Relaxed structures from a DFT study of interstitial H in amorphous In-Sn-Zn oxide (In:Sn:Zn = 3:1:2)

They can include metastable forms and reference structures, such as a clean host or a free molecule. Learned potentials proposed many of the starting structures, and made any amorphous part.

A periodic cell (HIn30O85Sn10Zn20, charge -1), relaxed in r2SCAN:
146
Lattice="12.2777 0 0 0 12.2777 0 0 0 12.2777" pbc="T T T"
Zn 4.949 1.621 0.014
O 0.754 1.758 0
In 11.846 10.214 0.025
O 4.177 12.165 0.005
Zn 5.775 7.913 0.241
O 10.672 2.582 0.308
Zn 2.588 6.06 0.335
O 4.532 6.403 0.257
O 7.821 1.468 0.51
O 8.845 4.516 0.487
Zn 5.506 4.781 0.487
O 4.469 9.434 0.525
O 2.295 4.212 0.6
O 11.11 12.069 0.748
O 1.725 10.637 0.769
O 4.794 3.11 1.1
O 1.641 7.498 1.241
O 9.703 6.997 1.311
Zn 7.551 11.968 1.271
Sn 11.85 7.087 1.424
O 11.899 4.989 1.501
O 6.964 8.649 1.506
In 9.044 8.946 1.601
O 2.54 1.192 1.666
In 9.062 2.596 1.794
O 11.489 9.094 1.806
In 0.181 1.647 2.091
O 6.399 5.136 2.211
In 8.468 5.716 2.325
O 8.799 10.903 2.302
In 2.898 3.443 2.431
Zn 4.221 0.582 2.502
O 6.026 12.025 2.466
In 5.444 9.86 2.568
Zn 10.558 11.749 2.637
Zn 5.889 3.208 2.75
In 1.839 10.722 2.889
Zn 2.563 7.447 3.032
O 10.435 1.462 3.066
O 0.379 12.132 3.073
O 9.649 4.16 3.224
O 3.305 5.478 3.152
O 7.489 2.378 3.283
Zn 5.245 6.26 3.271
O 4.456 8.074 3.345
O 0.956 3.112 3.4
O 11.872 6.794 3.429
O 3.766 11.171 3.432
O 4.291 2.364 3.595
In 11.65 4.703 3.632
O 9.386 8.437 3.764
O 1.452 8.906 3.778
In 11.504 8.789 4.075
Zn 6.731 0.668 4.155
O 7.838 5.882 4.351
O 6.572 9.661 4.393
O 10.782 10.81 4.431
In 8.6 10.292 4.545
Zn 7.913 3.909 4.639
Zn 0.022 11.927 5.023
O 8.269 12.227 5.009
Zn 3.206 5.757 5.112
In 9.797 1.304 5.168
O 5.11 6.412 5.418
O 1.615 10.998 5.365
O 6.003 3.931 5.468
In 8.744 7.309 5.486
In 5.328 8.461 5.468
In 3.564 11.804 5.528
O 5.419 0.635 5.642
O 12.266 4.607 5.589
In 4.445 2.584 5.728
In 1.116 2.881 5.74
O 1.969 7.064 5.67
O 11.818 1.314 5.913
O 2.619 1.422 5.942
O 8.432 2.621 5.924
Sn 1.818 9.038 5.943
O 3.791 9.703 6.008
O 2.973 4.147 6.094
O 12.108 8.773 6.121
O 8.827 9.253 6.405
Zn 0.201 6.372 6.556
O 10.436 6.816 6.566
Sn 6.124 5.351 6.863
O 7.609 6.644 7.257
O 9.599 0.714 7.43
O 5.373 8.382 7.63
In 10.551 8.976 7.597
Zn 5.64 0.456 7.704
O 3.935 11.808 7.71
O 9.828 3.878 7.829
O 4.505 2.229 7.926
Sn 8.421 2.49 7.932
In 11.564 0.413 7.968
O 1.319 3.043 8.021
O 2.156 9.235 7.973
In 2.574 4.835 8.077
Zn 8.553 11.487 8.089
O 6.926 3.933 8.166
H 11.721 5.341 8.171
O 1.236 12.165 8.193
In 2.651 1.295 8.274
O 4.672 5.468 8.297
In 9.715 5.965 8.347
O 1.275 6.36 8.284
Sn 4.087 9.86 8.289
O 11.322 10.664 8.498
O 7.315 0.735 8.564
In 11.67 3.717 8.884
In 7.056 8.358 8.921
O 8.586 9.816 9.015
O 10.978 7.624 9.146
O 5.796 10.489 9.198
In 1.014 10.419 9.322
In 5.3 3.38 9.454
O 11.501 1.771 9.582
O 8.394 6.808 9.928
Zn 0.596 7.143 9.948
O 8.399 2.723 10.024
O 3.313 4.209 10.075
O 3.195 10.222 10.238
O 10.127 4.805 10.288
In 4.481 6.345 10.299
O 2.718 1.498 10.549
O 5.73 8.008 10.537
O 9.503 0.105 10.605
O 5.782 1.704 10.617
In 8.098 4.744 10.744
Sn 7.672 1.037 10.796
O 0.315 4.186 10.782
O 2.545 7.037 10.826
Zn 8.814 10.53 10.807
O 6.038 4.792 10.877
Zn 10.025 7.651 10.855
O 0.63 9.022 10.899
O 0.486 11.795 10.975
Sn 1.946 3.219 11.225
In 5.171 10.662 11.171
Sn 11.209 0.979 11.384
O 7.153 11.401 11.596
O 11.589 6.65 11.72
In 2.561 8.899 11.903
O 9.854 9.343 11.864
Sn 2.175 0.175 12.116
Sn 10.975 4.589 12.062

A periodic cell (HIn30O85Sn10Zn20, charge -1), relaxed in HSE06:
146
Lattice="12.2777 0 0 0 12.2777 0 0 0 12.2777" pbc="T T T"
O 0.743 1.755 0.026
In 11.831 10.204 0.011
O 4.567 6.418 0.225
Zn 5.785 7.965 0.181
O 10.677 2.572 0.33
Zn 2.623 6.082 0.378
O 7.861 1.445 0.523
O 8.856 4.511 0.488
Zn 5.519 4.778 0.479
O 4.462 9.452 0.475
O 2.334 4.215 0.603
O 1.72 10.646 0.745
O 11.112 12.05 0.752
O 4.81 3.11 1.111
O 1.642 7.495 1.271
Zn 7.539 11.947 1.277
O 9.697 6.985 1.364
Sn 11.855 7.082 1.417
O 11.916 4.989 1.498
O 6.954 8.682 1.481
In 9.036 8.925 1.603
O 2.555 1.192 1.661
In 9.065 2.579 1.811
O 11.473 9.076 1.771
In 0.151 1.657 2.097
O 6.407 5.162 2.212
In 8.482 5.681 2.346
O 8.8 10.871 2.298
In 2.9 3.427 2.437
Zn 4.226 0.595 2.538
O 6.015 11.998 2.476
In 5.444 9.847 2.576
Zn 10.543 11.739 2.641
Zn 5.881 3.235 2.773
In 1.844 10.772 2.835
O 10.425 1.444 3.079
O 3.318 5.443 3.149
O 0.388 12.157 3.074
O 9.688 4.138 3.201
Zn 5.186 6.304 3.18
Zn 2.456 7.446 3.179
O 7.481 2.388 3.292
O 4.421 8.098 3.343
O 0.95 3.107 3.387
O 11.905 6.799 3.415
O 3.743 11.182 3.442
O 4.29 2.369 3.616
In 11.667 4.709 3.611
O 9.393 8.426 3.782
O 1.382 9.023 3.754
In 11.501 8.797 4.041
Zn 6.717 0.654 4.186
O 7.906 5.838 4.376
O 6.585 9.617 4.391
O 10.793 10.792 4.433
In 8.603 10.268 4.55
Zn 7.904 3.883 4.665
Zn 0.026 11.937 5.011
O 8.289 12.206 4.972
Zn 3.291 5.705 5.125
In 9.791 1.288 5.182
O 5.146 6.426 5.43
O 2.071 7.136 5.415
O 1.597 11.021 5.447
O 5.985 3.921 5.494
In 8.753 7.288 5.5
In 5.312 8.465 5.475
In 3.545 11.818 5.529
O 0.032 4.637 5.552
O 5.401 0.613 5.667
In 1.11 2.894 5.747
In 4.459 2.547 5.768
O 11.801 1.316 5.925
O 2.6 1.445 5.941
O 8.451 2.609 5.948
Sn 1.827 9.066 5.912
O 3.788 9.711 5.992
O 2.995 4.134 6.131
O 12.145 8.635 6.091
O 8.87 9.226 6.408
Zn 0.24 6.42 6.457
O 10.416 6.781 6.595
Sn 6.116 5.342 6.867
O 7.551 6.673 7.244
O 9.582 0.692 7.437
O 5.399 8.494 7.642
In 10.601 8.935 7.556
O 3.811 11.818 7.674
Zn 5.577 0.352 7.893
Sn 8.417 2.484 7.947
O 9.846 3.846 7.854
O 2.14 9.247 7.942
In 11.53 0.398 7.978
O 4.491 2.203 7.97
O 1.304 3.05 8.019
In 2.573 4.819 8.093
O 1.347 6.41 8.146
Zn 8.52 11.483 8.117
O 6.923 3.926 8.157
In 2.617 1.312 8.265
H 11.79 5.32 8.269
O 4.676 5.484 8.304
Sn 4.059 9.897 8.274
O 1.189 12.209 8.265
In 9.821 5.924 8.387
O 11.338 10.628 8.441
O 7.326 0.765 8.594
In 11.672 3.674 8.92
In 7.116 8.238 8.854
O 8.493 9.811 9.033
O 11.033 7.63 9.137
O 5.677 10.76 9.148
In 1.014 10.431 9.316
In 5.308 3.389 9.452
O 11.465 1.743 9.603
Zn 0.671 7.185 9.841
O 8.449 6.763 9.89
O 8.393 2.726 10.032
O 3.306 4.209 10.069
O 3.182 10.175 10.21
O 10.139 4.768 10.314
In 4.496 6.366 10.294
O 5.762 8.03 10.465
O 9.491 0.094 10.636
O 2.688 1.518 10.567
O 5.805 1.746 10.641
Sn 7.677 1.046 10.814
O 0.313 4.159 10.809
In 8.114 4.727 10.751
O 2.555 7.034 10.819
Zn 10.068 7.653 10.843
Zn 8.763 10.516 10.822
O 6.058 4.808 10.862
O 0.636 9.03 10.887
O 0.469 11.794 10.987
In 5.137 10.71 11.139
Sn 1.952 3.233 11.246
Sn 11.198 0.968 11.406
O 7.118 11.42 11.592
O 11.561 6.632 11.743
In 2.553 8.898 11.9
O 9.838 9.333 11.856
Sn 2.145 0.192 12.121
Sn 10.974 4.58 12.083
O 4.135 12.18 12.24
Zn 4.904 1.633 12.274

A periodic cell (HIn30O85Sn10Zn20, charge -1), relaxed in r2SCAN:
146
Lattice="12.2777 0 0 0 12.2777 0 0 0 12.2777" pbc="T T T"
O 0.567 1.672 0.147
O 4.402 6.593 0.071
Zn 5.911 7.879 0.34
O 10.347 2.521 0.359
O 2.414 4.199 0.393
O 8.215 4.614 0.375
Sn 10.282 4.583 0.42
Zn 5.315 4.877 0.396
O 4.284 12.208 0.412
O 7.663 1.38 0.58
O 4.703 9.457 0.67
O 10.86 11.874 0.726
O 1.764 10.543 0.858
O 1.822 7.473 1.028
O 4.758 3.145 1.05
O 9.921 6.657 1.121
O 12.102 4.933 1.209
Sn 12.034 7.016 1.211
Zn 7.474 11.834 1.294
In 9.216 8.742 1.528
O 7.324 7.823 1.599
O 11.537 8.979 1.741
O 2.423 1.123 1.791
In 8.954 2.296 1.95
In 8.076 5.873 2.13
In 0.246 1.477 2.226
O 6.082 5.1 2.225
In 2.895 3.403 2.293
O 8.722 10.68 2.288
Zn 4.218 0.54 2.497
O 9.787 4.218 2.518
Zn 5.873 3.141 2.64
Zn 10.512 11.592 2.64
O 6.069 11.913 2.623
In 5.301 9.893 2.734
Zn 2.584 7.339 2.874
In 1.83 10.571 3.01
O 0.292 11.894 3.079
O 10.409 1.324 3.161
O 12.121 6.714 3.228
O 0.971 3.099 3.295
O 3.13 5.443 3.268
O 7.432 2.35 3.416
In 11.714 4.664 3.378
Zn 5.088 6.183 3.389
O 4.422 8.045 3.368
O 3.716 11.153 3.545
O 4.302 2.378 3.556
O 9.46 8.262 3.645
O 1.552 8.696 3.909
In 11.548 8.586 4.051
Zn 6.726 0.568 4.244
O 7.866 5.683 4.199
O 6.613 9.49 4.383
O 10.764 10.581 4.413
In 8.617 10.195 4.519
Zn 7.667 3.847 4.733
Zn 12.213 11.73 5.071
O 8.326 12.165 5.067
Zn 3.004 5.644 5.193
In 9.791 1.307 5.29
O 12.231 4.528 5.349
In 8.732 7.177 5.298
O 5 6.348 5.454
In 5.356 8.378 5.538
O 1.559 10.848 5.469
O 5.388 0.553 5.644
O 2.561 1.363 5.61
In 1.095 2.826 5.604
O 5.906 3.834 5.652
In 3.471 11.75 5.672
O 11.85 1.203 5.764
In 4.309 2.505 5.756
O 8.629 2.848 6.028
O 12.084 8.607 6.131
Sn 1.798 8.903 6.093
O 3.771 9.543 6.099
O 10.421 6.488 6.229
O 2.837 4.097 6.321
O 2.004 6.861 6.349
O 8.881 9.067 6.324
Zn 0.032 6.137 6.472
Sn 6.064 5.353 6.913
O 7.627 6.558 7.03
Zn 5.87 0.405 7.569
O 9.811 1.056 7.554
In 10.565 9.259 7.553
O 5.535 8.329 7.706
O 0.601 2.903 7.755
O 4.118 11.635 7.751
O 4.633 2.007 7.913
In 11.877 0.907 7.961
Sn 8.534 2.652 8.048
In 9.625 6.164 8.075
O 2.131 9.324 8.098
H 1.447 2.756 8.207
O 9.949 4.111 8.167
In 2.463 5.231 8.206
O 11.458 11.016 8.227
O 6.973 4.05 8.285
O 4.63 5.549 8.33
O 1.498 0.257 8.391
O 0.404 5.662 8.436
Sn 4.161 9.704 8.393
Zn 9.056 11.829 8.504
O 7.444 0.812 8.588
O 10.973 7.745 8.923
In 7.191 8.643 9.022
O 8.811 9.974 9.011
In 3.299 0.861 9.11
O 5.851 10.442 9.338
In 1.051 10.703 9.317
In 5.125 3.449 9.36
In 11.635 3.995 9.411
O 2.943 3.575 9.45
O 8.517 6.784 9.724
O 11.438 1.9 9.802
Zn 0.579 7.253 9.834
O 8.379 2.794 10.125
O 2.483 6.382 10.164
In 4.665 6.753 10.177
O 3.892 8.803 10.245
O 5.642 1.633 10.505
In 7.967 4.864 10.549
O 3.046 11.344 10.494
O 9.401 0.121 10.564
O 10.23 4.938 10.748
O 6.378 7.828 10.738
Sn 7.567 1.088 10.829
O 5.844 4.828 10.783
Zn 10.132 7.488 10.751
O 0.888 9.142 10.775
Zn 8.802 10.526 10.947
O 2.835 1.672 11.077
Sn 1.558 3.296 11.11
O 0.338 11.793 11.054
In 5.11 10.777 11.276
Sn 11.101 0.954 11.508
O 11.869 6.978 11.524
O 7.143 11.373 11.63
O 9.872 9.218 11.795
In 2.685 8.959 11.95
Zn 4.683 1.739 12.136
Zn 2.517 6.005 12.133
Sn 2.196 0.103 12.215
In 11.871 10.126 12.238

A periodic cell (HIn30O85Sn10Zn20, charge -1), relaxed in HSE06:
146
Lattice="12.2777 0 0 0 12.2777 0 0 0 12.2777" pbc="T T T"
O 4.425 6.571 0.061
O 0.57 1.651 0.152
Zn 5.914 7.893 0.317
O 10.371 2.515 0.376
O 2.408 4.18 0.392
O 8.248 4.602 0.404
Sn 10.312 4.575 0.445
Zn 5.35 4.867 0.395
O 4.266 12.226 0.412
O 7.708 1.379 0.588
O 4.711 9.471 0.657
O 10.855 11.862 0.706
O 1.774 10.55 0.852
O 1.826 7.485 1.004
O 4.757 3.15 1.059
O 9.939 6.646 1.139
O 12.126 4.954 1.207
Sn 12.038 7.023 1.201
Zn 7.476 11.839 1.301
In 9.225 8.73 1.529
O 7.351 7.798 1.556
O 11.539 8.973 1.721
O 2.42 1.131 1.777
In 8.974 2.306 1.962
In 8.088 5.875 2.131
In 0.255 1.483 2.223
O 6.095 5.111 2.24
In 2.895 3.41 2.292
O 8.719 10.659 2.278
Zn 4.206 0.553 2.499
O 9.842 4.203 2.519
Zn 10.502 11.599 2.623
O 6.059 11.91 2.621
Zn 5.865 3.157 2.657
In 5.28 9.908 2.739
Zn 2.569 7.355 2.867
In 1.831 10.588 2.998
O 0.303 11.906 3.063
O 10.41 1.317 3.167
O 12.136 6.729 3.213
O 0.977 3.097 3.286
O 3.121 5.456 3.281
O 7.437 2.359 3.407
In 11.75 4.68 3.366
Zn 5.066 6.195 3.381
O 4.414 8.063 3.351
O 3.705 11.165 3.546
O 4.287 2.393 3.559
O 9.47 8.255 3.646
O 1.54 8.728 3.89
In 11.552 8.597 4.033
Zn 6.728 0.565 4.246
O 7.936 5.668 4.19
O 6.605 9.491 4.37
O 10.761 10.582 4.374
In 8.618 10.18 4.504
Zn 7.672 3.842 4.744
Zn 12.208 11.725 5.048
O 8.336 12.151 5.045
Zn 3.012 5.661 5.218
In 9.785 1.294 5.295
O 12.236 4.511 5.334
In 8.766 7.16 5.303
O 5.015 6.376 5.46
In 5.347 8.402 5.536
O 1.565 10.864 5.462
O 5.374 0.568 5.644
O 2.564 1.378 5.624
In 1.086 2.818 5.611
O 5.883 3.856 5.631
In 3.464 11.757 5.676
O 11.837 1.189 5.772
In 4.304 2.513 5.762
O 8.629 2.828 6.033
O 12.076 8.667 6.103
Sn 1.787 8.923 6.079
O 3.752 9.543 6.084
O 2.831 4.106 6.341
O 10.437 6.503 6.272
O 1.972 6.894 6.319
O 8.901 9.059 6.303
Zn 0.043 6.102 6.486
Sn 6.059 5.352 6.909
O 7.634 6.526 7.012
In 10.568 9.241 7.539
Zn 5.858 0.422 7.572
O 9.806 1.059 7.561
O 5.546 8.4 7.689
O 4.112 11.622 7.747
O 0.589 2.879 7.754
O 4.606 1.993 7.933
In 11.862 0.892 7.966
Sn 8.527 2.648 8.048
In 9.602 6.157 8.088
O 2.12 9.357 8.081
H 1.428 2.723 8.204
O 6.944 4.009 8.239
O 9.931 4.11 8.191
In 2.476 5.194 8.242
O 11.434 11.001 8.236
O 4.637 5.568 8.323
O 1.476 0.246 8.407
O 0.423 5.625 8.445
Sn 4.136 9.706 8.411
Zn 9.05 11.837 8.521
O 7.441 0.823 8.589
O 10.963 7.739 8.911
In 7.143 8.702 9.044
O 8.778 9.976 9.02
In 3.28 0.832 9.104
In 1.022 10.695 9.318
In 5.157 3.43 9.364
In 11.627 3.972 9.419
O 5.797 10.449 9.383
O 2.992 3.581 9.487
O 11.434 1.883 9.805
O 8.53 6.741 9.753
Zn 0.578 7.221 9.846
O 8.358 2.8 10.115
O 2.481 6.35 10.174
In 4.66 6.729 10.182
O 3.853 8.755 10.217
O 5.666 1.643 10.529
O 3.044 11.329 10.505
O 9.398 0.137 10.573
In 8.003 4.853 10.59
Zn 10.127 7.511 10.741
O 6.364 7.814 10.707
Sn 7.578 1.102 10.849
O 5.881 4.812 10.775
O 10.258 4.886 10.78
O 0.876 9.149 10.776
Zn 8.805 10.544 10.958
O 2.82 1.649 11.058
Sn 1.577 3.291 11.097
O 0.339 11.788 11.06
In 5.104 10.823 11.306
Sn 11.109 0.955 11.515
O 11.854 6.988 11.524
O 7.139 11.398 11.631
O 9.867 9.226 11.802
In 2.678 8.979 11.924
Zn 4.651 1.758 12.126
Sn 2.183 0.103 12.214
Zn 2.537 5.995 12.151
In 11.866 10.125 12.234

A periodic cell (In30O85Sn10Zn20), relaxed in r2SCAN:
145
Lattice="12.2777 0 0 0 12.2777 0 0 0 12.2777" pbc="T T T"
O 8.225 4.69 0.239
O 0.62 1.749 0.349
O 10.268 2.542 0.266
Sn 10.277 4.601 0.28
Zn 5.342 4.921 0.34
Zn 5.936 7.831 0.277
O 2.262 4.18 0.351
O 4.47 12.152 0.423
O 7.634 1.43 0.562
O 4.774 9.431 0.625
O 10.875 11.877 0.705
O 1.854 10.419 0.867
O 4.692 3.197 0.996
O 9.932 6.679 1.031
O 1.834 7.407 0.98
O 12.071 4.915 1.125
Sn 12.042 7.006 1.15
Zn 7.493 11.864 1.262
In 9.228 8.752 1.476
O 7.331 7.826 1.558
O 11.551 8.962 1.714
O 2.494 0.89 1.831
In 8.985 2.3 1.934
In 8.109 5.873 2.06
O 6.096 5.111 2.156
O 8.723 10.684 2.249
In 2.93 3.494 2.296
In 0.404 1.401 2.397
O 9.76 4.241 2.425
Zn 4.31 0.527 2.572
Zn 5.876 3.161 2.58
Zn 10.507 11.592 2.608
In 5.372 9.86 2.7
O 6.141 11.904 2.653
Zn 2.595 7.336 2.831
In 1.927 10.553 3.02
O 0.293 11.764 3.032
O 10.453 1.332 3.133
O 12.134 6.69 3.165
O 1.06 3.125 3.292
In 11.707 4.639 3.281
O 3.172 5.451 3.252
O 4.437 8.041 3.337
O 7.426 2.358 3.367
Zn 5.138 6.2 3.366
O 4.318 2.384 3.519
O 9.462 8.253 3.589
O 3.809 11.113 3.582
O 1.565 8.684 3.882
In 11.553 8.563 3.995
O 7.839 5.677 4.132
Zn 6.78 0.601 4.272
O 6.646 9.43 4.364
O 10.73 10.56 4.366
In 8.615 10.193 4.494
Zn 7.647 3.854 4.693
Zn 12.205 11.611 5.031
O 8.368 12.161 5.101
Zn 3.019 5.68 5.191
In 8.701 7.181 5.223
In 9.836 1.31 5.26
O 12.154 4.517 5.265
O 4.98 6.353 5.443
O 1.611 10.862 5.436
In 5.371 8.377 5.548
O 11.889 1.13 5.63
O 2.559 1.378 5.602
O 5.888 3.838 5.629
O 5.413 0.597 5.662
In 4.3 2.513 5.743
In 1.084 2.88 5.666
In 3.506 11.766 5.676
O 8.544 2.753 5.96
O 12.075 8.738 6.073
Sn 1.799 8.914 6.064
O 3.789 9.539 6.126
O 10.439 6.582 6.152
O 2.823 4.116 6.313
O 1.935 6.885 6.251
O 8.852 9.054 6.311
Zn 0.034 6.143 6.35
Sn 6.021 5.347 6.905
O 7.599 6.54 6.955
In 10.565 9.325 7.487
Zn 5.894 0.419 7.589
O 9.969 1.242 7.655
O 0.439 2.918 7.69
O 5.539 8.292 7.721
O 4.147 11.641 7.747
In 12.045 0.953 7.784
O 4.584 2.037 7.961
Sn 8.468 2.678 7.973
O 9.745 4.25 8.01
In 9.602 6.32 7.988
O 2.103 9.347 8.076
In 2.372 5.045 8.234
O 11.429 11.113 8.206
O 6.915 4.048 8.274
O 4.549 5.44 8.315
O 1.523 0.203 8.438
O 0.374 5.684 8.351
Sn 4.15 9.693 8.372
O 7.516 0.82 8.544
Zn 9.25 11.912 8.484
O 11.015 7.829 8.871
In 11.514 4.028 9.019
In 7.22 8.713 9.009
O 8.857 10.057 8.978
In 3.314 0.817 9.122
O 5.867 10.443 9.299
In 1.015 10.686 9.332
In 5.109 3.443 9.405
O 2.798 3.551 9.667
O 8.549 6.873 9.68
Zn 0.589 7.274 9.762
O 8.453 2.84 10.05
O 2.433 6.367 10.078
In 4.659 6.743 10.081
O 3.881 8.742 10.172
O 12.146 2.459 10.298
In 7.993 4.918 10.422
O 9.613 0.278 10.518
O 5.735 1.673 10.517
O 3.145 11.261 10.509
O 10.296 4.921 10.593
O 5.86 4.863 10.74
Zn 10.181 7.555 10.701
O 6.372 7.829 10.679
Sn 7.679 1.149 10.804
O 0.896 9.17 10.787
Zn 8.965 10.626 10.892
O 2.954 1.517 11.149
O 0.461 11.886 11.114
Sn 1.61 2.971 11.234
In 5.237 10.74 11.255
O 11.896 6.958 11.456
O 7.285 11.435 11.548
Sn 11.241 1.036 11.605
O 9.939 9.264 11.762
In 2.747 8.862 11.914
Zn 2.476 5.952 12.006
Zn 4.877 1.686 12.209
O 4.353 6.6 12.255
In 11.933 10.155 12.271
Sn 2.396 12.203 12.271
